Relaxed crystal structures

CdTe (R3m), relaxed in HSE06+D3:
{"group": "R3m", "cell": {"a": 4.554, "c": 55.934}, "sites": [["Cd", "3a", 0, 0, 0], ["Cd", "3a", 0, 0, 0.1334], ["Cd", "3a", 0, 0, 0.4], ["Cd", "3a", 0, 0, 0.5999], ["Cd", "3a", 0, 0, 0.8666], ["Te", "3a", 0, 0, 0.0499], ["Te", "3a", 0, 0, 0.1833], ["Te", "3a", 0, 0, 0.45], ["Te", "3a", 0, 0, 0.65], ["Te", "3a", 0, 0, 0.9165]]}

Zn4AlSbTe4 (R3m), relaxed in HSE06+D3:
{"group": "R3m", "cell": {"a": 4.28, "c": 52.41}, "sites": [["Al", "3a", 0, 0, 0], ["Zn", "3a", 0, 0, 0.2007], ["Zn", "3a", 0, 0, 0.401], ["Zn", "3a", 0, 0, 0.6008], ["Zn", "3a", 0, 0, 0.8008], ["Te", "3a", 0, 0, 0.0507], ["Te", "3a", 0, 0, 0.2503], ["Te", "3a", 0, 0, 0.4505], ["Sb", "3a", 0, 0, 0.6508], ["Te", "3a", 0, 0, 0.8504]]}

Zn4GaSbTe4 (R3m), relaxed in HSE06+D3:
{"group": "R3m", "cell": {"a": 4.273, "c": 52.455}, "sites": [["Ga", "3a", 0, 0, 0], ["Zn", "3a", 0, 0, 0.2008], ["Zn", "3a", 0, 0, 0.401], ["Zn", "3a", 0, 0, 0.601], ["Zn", "3a", 0, 0, 0.8009], ["Te", "3a", 0, 0, 0.0509], ["Te", "3a", 0, 0, 0.2504], ["Te", "3a", 0, 0, 0.4506], ["Sb", "3a", 0, 0, 0.6508], ["Te", "3a", 0, 0, 0.8505]]}

Ga5AsTe4 (R3m), relaxed in HSE06+D3:
{"group": "R3m", "cell": {"a": 4.021, "c": 58.583}, "sites": [["Ga", "3a", 0, 0, 0.3546], ["Ga", "3a", 0, 0, 0.3959], ["Ga", "3a", 0, 0, 0.1603], ["Ga", "3a", 0, 0, 0.2019], ["Ga", "3a", 0, 0, 0.9234], ["As", "3a", 0, 0, 0.8828], ["Te", "3a", 0, 0, -0.0003], ["Te", "3a", 0, 0, 0.0839], ["Te", "3a", 0, 0, 0.8053], ["Te", "3a", 0, 0, 0.6113]]}

Zn4InPTe4 (R3m), relaxed in HSE06+D3:
{"group": "R3m", "cell": {"a": 4.236, "c": 52.077}, "sites": [["In", "3a", 0, 0, 0], ["Zn", "3a", 0, 0, 0.207], ["Zn", "3a", 0, 0, 0.4056], ["Zn", "3a", 0, 0, 0.6082], ["Zn", "3a", 0, 0, 0.8063], ["Te", "3a", 0, 0, 0.0547], ["Te", "3a", 0, 0, 0.2569], ["Te", "3a", 0, 0, 0.4554], ["P", "3a", 0, 0, 0.6534], ["Te", "3a", 0, 0, 0.8562]]}
